Relaxed structures: Fm-3m PbTe(110) on R-3c Al2O3(01-12)

3 cells of PbTe(110) on 4 of Al2O3(01-12), with [1-10] along [2-1-10]; the film is strained by +4.8% and +3.2% in the plane and −2.5% along its normal. The learned potential PET-MAD placed the film on the substrate, for up to three pairs of terminations. DFT then relaxed up to 6 Å on each side of the interface, with the rest of the substrate held and the rest of the film rigid, and the same atoms of each slab alone.

The interface (80 Al, 120 O, 30 Pb and 30 Te atoms), relaxed in r2SCAN+rVV10:
260
Lattice="4.7491 0 0 0 20.4581 0 0 0 51.84" pbc="T T F"
O 3.141 1.017 6.675
O 3.983 3.575 6.676
O 3.141 6.132 6.675
O 3.983 8.689 6.676
O 3.141 11.246 6.675
O 3.983 13.803 6.676
O 3.141 16.361 6.675
O 3.983 18.918 6.676
Al 4.614 0.123 7.083
Al 2.51 2.68 7.083
Al 4.614 5.237 7.083
Al 2.51 7.795 7.083
Al 4.614 10.352 7.083
Al 2.51 12.909 7.083
Al 4.614 15.466 7.083
Al 2.51 18.024 7.083
O 0.93 1.597 7.589
O 1.445 4.154 7.589
O 0.93 6.712 7.589
O 1.445 9.268 7.589
O 0.93 11.826 7.589
O 1.445 14.383 7.589
O 0.93 16.941 7.589
O 1.445 19.497 7.589
Al 2.357 0.474 8.364
Al 0.019 3.032 8.365
Al 2.357 5.589 8.364
Al 0.019 8.146 8.365
Al 2.357 10.703 8.364
Al 0.019 13.261 8.365
Al 2.357 15.818 8.364
Al 0.019 18.375 8.365
O 3.11 2.291 8.814
O 4.014 4.849 8.815
O 3.11 7.406 8.814
O 4.014 9.964 8.815
O 3.11 12.521 8.814
O 4.014 15.078 8.815
O 3.11 17.635 8.814
O 4.014 20.193 8.815
O 1.638 0.562 10.09
O 0.736 3.118 10.091
O 1.638 5.676 10.09
O 0.736 8.232 10.091
O 1.638 10.791 10.09
O 0.736 13.347 10.091
O 1.638 15.905 10.09
O 0.736 18.461 10.091
Al 2.376 2.348 10.476
Al 4.748 4.905 10.477
Al 2.376 7.463 10.476
Al 4.748 10.02 10.477
Al 2.376 12.577 10.476
Al 4.748 15.134 10.477
Al 2.376 17.692 10.476
Al 4.748 20.249 10.477
O 3.829 1.233 11.184
O 3.295 3.791 11.184
O 3.829 6.348 11.184
O 3.295 8.905 11.184
O 3.829 11.462 11.184
O 3.295 14.02 11.184
O 3.829 16.577 11.184
O 3.295 19.134 11.184
Al 2.375 0.119 11.892
Al 0 2.676 11.892
Al 2.375 5.233 11.892
Al 0 7.79 11.892
Al 2.375 10.348 11.892
Al 0 12.905 11.892
Al 2.375 15.462 11.892
Al 0 18.019 11.892
O 1.647 1.909 12.248
O 0.727 4.466 12.248
O 1.647 7.023 12.248
O 0.727 9.58 12.248
O 1.647 12.138 12.248
O 0.727 14.695 12.248
O 1.647 17.252 12.248
O 0.727 19.809 12.248
O 3.102 0.206 13.593
O 4.022 2.763 13.593
O 3.102 5.32 13.593
O 4.022 7.878 13.593
O 3.102 10.435 13.593
O 4.022 12.992 13.593
O 3.102 15.549 13.593
O 4.022 18.107 13.593
Al 2.375 1.996 13.948
Al 0 4.553 13.948
Al 2.375 7.11 13.948
Al 0 9.668 13.948
Al 2.375 12.225 13.948
Al 0 14.782 13.948
Al 2.375 17.339 13.948
Al 0 19.897 13.948
O 0.92 0.881 14.656
O 1.454 3.438 14.656
O 0.92 5.995 14.656
O 1.454 8.553 14.656
O 0.92 11.11 14.656
O 1.454 13.667 14.656
O 0.92 16.225 14.656
O 1.454 18.782 14.656
Al 0 2.323 15.364
Al 2.375 4.881 15.364
Al 0 7.438 15.364
Al 2.375 9.995 15.364
Al 0 12.552 15.364
Al 2.375 15.11 15.364
Al 0 17.667 15.364
Al 2.375 20.224 15.364
O 3.102 1.556 15.719
O 4.022 4.114 15.719
O 3.102 6.671 15.719
O 4.022 9.228 15.719
O 3.102 11.785 15.719
O 4.022 14.343 15.719
O 3.102 16.9 15.719
O 4.022 19.457 15.719
O 0.727 2.411 17.065
O 1.647 4.968 17.065
O 0.727 7.525 17.065
O 1.647 10.082 17.065
O 0.727 12.64 17.065
O 1.647 15.197 17.065
O 0.727 17.754 17.065
O 1.647 20.311 17.065
Al 2.375 1.643 17.42
Al 0 4.201 17.42
Al 2.375 6.758 17.42
Al 0 9.315 17.42
Al 2.375 11.873 17.42
Al 0 14.43 17.42
Al 2.375 16.987 17.42
Al 0 19.544 17.42
O 3.825 0.53 18.107
O 3.286 3.089 18.12
O 3.818 5.64 18.124
O 3.291 8.197 18.111
O 3.835 10.759 18.12
O 3.305 13.314 18.125
O 3.837 15.868 18.121
O 3.298 18.425 18.118
Al 4.742 1.969 18.821
Al 2.363 4.524 18.842
Al 4.735 7.082 18.822
Al 2.37 9.639 18.819
Al 0.006 12.203 18.84
Al 2.392 14.76 18.837
Al 0.013 17.305 18.839
Al 2.376 19.868 18.816
O 1.63 1.2 19.205
O 0.711 3.766 19.22
O 1.621 6.314 19.212
O 0.727 8.862 19.207
O 1.655 11.438 19.211
O 0.757 13.986 19.22
O 1.663 16.536 19.227
O 0.737 19.102 19.205
O 3.987 2.023 20.476
O 3.059 4.613 20.544
O 3.98 7.13 20.497
O 3.108 9.686 20.472
O 4.054 12.285 20.537
O 3.151 14.796 20.513
O 4.053 17.369 20.516
O 3.114 19.941 20.479
Al 2.339 1.292 20.916
Al 4.714 3.855 20.941
Al 2.317 6.368 20.924
Al 4.745 8.965 20.914
Al 2.393 11.53 20.925
Al 0.066 14.057 20.94
Al 0.019 19.162 20.921
Al 2.41 16.641 20.951
O 0.934 10.378 21.624
O 0.925 0.166 21.688
O 1.41 2.71 21.663
O 0.885 5.303 21.71
O 1.42 7.831 21.696
O 1.477 12.965 21.723
O 0.969 15.498 21.726
O 1.476 18.081 21.661
Al 4.608 1.652 22.196
Al 4.587 6.773 22.207
Al 2.468 9.339 22.209
Al 2.538 14.448 22.231
Al 2.511 19.535 22.187
Al 4.677 11.801 22.324
Al 2.417 4.148 22.371
Al 4.697 17.011 22.356
O 3.129 0.752 22.647
O 3.959 3.305 22.59
O 3.939 8.423 22.636
O 3.132 10.984 22.567
O 3.191 16.095 22.639
O 4.001 18.698 22.611
O 3.1 5.895 22.724
O 4.016 13.531 22.744
Pb 1.788 6.776 24.704
Pb 0.696 13.946 24.813
Te 0.979 10.931 24.933
Pb 0.928 0.043 25.006
Te 1.274 3.841 24.963
Te 1.135 17.485 24.994
Te 3.664 7.275 26.946
Te 3.357 0.456 26.981
Pb 3.5 3.804 27.033
Pb 3.475 10.591 26.954
Te 3.457 14.114 27.024
Pb 3.54 17.325 27.046
Pb 1.122 0.441 29.355
Te 1.122 3.85 29.355
Pb 1.122 7.26 29.355
Te 1.122 10.67 29.355
Pb 1.122 14.079 29.355
Te 1.122 17.489 29.355
Te 3.497 0.441 31.597
Pb 3.497 3.85 31.597
Te 3.497 7.26 31.597
Pb 3.497 10.67 31.597
Te 3.497 14.079 31.597
Pb 3.497 17.489 31.597
Pb 1.122 0.441 33.84
Te 1.122 3.85 33.84
Pb 1.122 7.26 33.84
Te 1.122 10.67 33.84
Pb 1.122 14.079 33.84
Te 1.122 17.489 33.84
Te 3.497 0.441 36.083
Pb 3.497 3.85 36.083
Te 3.497 7.26 36.083
Pb 3.497 10.67 36.083
Te 3.497 14.079 36.083
Pb 3.497 17.489 36.083
Pb 1.122 0.441 38.325
Te 1.122 3.85 38.325
Pb 1.122 7.26 38.325
Te 1.122 10.67 38.325
Pb 1.122 14.079 38.325
Te 1.122 17.489 38.325
Te 3.497 0.441 40.568
Pb 3.497 3.85 40.568
Te 3.497 7.26 40.568
Pb 3.497 10.67 40.568
Te 3.497 14.079 40.568
Pb 3.497 17.489 40.568
Pb 1.122 0.439 43.049
Te 1.121 3.784 42.988
Pb 1.122 7.258 43.049
Te 1.121 10.603 42.988
Pb 1.122 14.077 43.049
Te 1.121 17.423 42.988
Pb 3.498 4.137 44.969
Pb 3.498 10.957 44.969
Pb 3.498 17.776 44.969
Te 3.496 0.297 45.11
Te 3.496 7.116 45.11
Te 3.496 13.936 45.11

The strained slab of Fm-3m PbTe(110) alone (30 Pb and 30 Te atoms), relaxed in r2SCAN+rVV10:
60
Lattice="4.7491 0 0 0 20.4581 0 0 0 33.6" pbc="T T F"
Te 1.117 3.612 6.702
Te 1.118 10.431 6.705
Te 1.118 17.25 6.704
Pb 1.117 0.659 6.839
Pb 1.117 7.478 6.841
Pb 1.117 14.297 6.839
Te 3.491 0.263 8.813
Pb 3.491 3.777 8.757
Te 3.491 7.083 8.814
Pb 3.492 10.597 8.759
Te 3.492 13.902 8.813
Pb 3.493 17.416 8.758
Pb 1.118 0.341 11.198
Te 1.118 3.751 11.198
Pb 1.118 7.161 11.198
Te 1.118 10.57 11.198
Pb 1.118 13.98 11.198
Te 1.118 17.39 11.198
Te 3.493 0.341 13.441
Pb 3.493 3.751 13.441
Te 3.493 7.161 13.441
Pb 3.493 10.57 13.441
Te 3.493 13.98 13.441
Pb 3.493 17.39 13.441
Pb 1.118 0.341 15.684
Te 1.118 3.751 15.684
Pb 1.118 7.161 15.684
Te 1.118 10.57 15.684
Pb 1.118 13.98 15.684
Te 1.118 17.39 15.684
Te 3.493 0.341 17.927
Pb 3.493 3.751 17.927
Te 3.493 7.161 17.927
Pb 3.493 10.57 17.927
Te 3.493 13.98 17.927
Pb 3.493 17.39 17.927
Pb 1.118 0.341 20.169
Te 1.118 3.751 20.169
Pb 1.118 7.161 20.169
Te 1.118 10.57 20.169
Pb 1.118 13.98 20.169
Te 1.118 17.39 20.169
Te 3.493 0.341 22.412
Pb 3.493 3.751 22.412
Te 3.493 7.161 22.412
Pb 3.493 10.57 22.412
Te 3.493 13.98 22.412
Pb 3.493 17.39 22.412
Te 1.117 3.685 24.832
Te 1.117 10.504 24.832
Te 1.117 17.323 24.832
Pb 1.118 0.339 24.893
Pb 1.118 7.159 24.893
Pb 1.118 13.978 24.893
Pb 3.494 4.038 26.813
Pb 3.494 10.857 26.813
Pb 3.494 17.677 26.813
Te 3.492 0.197 26.954
Te 3.492 7.017 26.954
Te 3.492 13.836 26.954
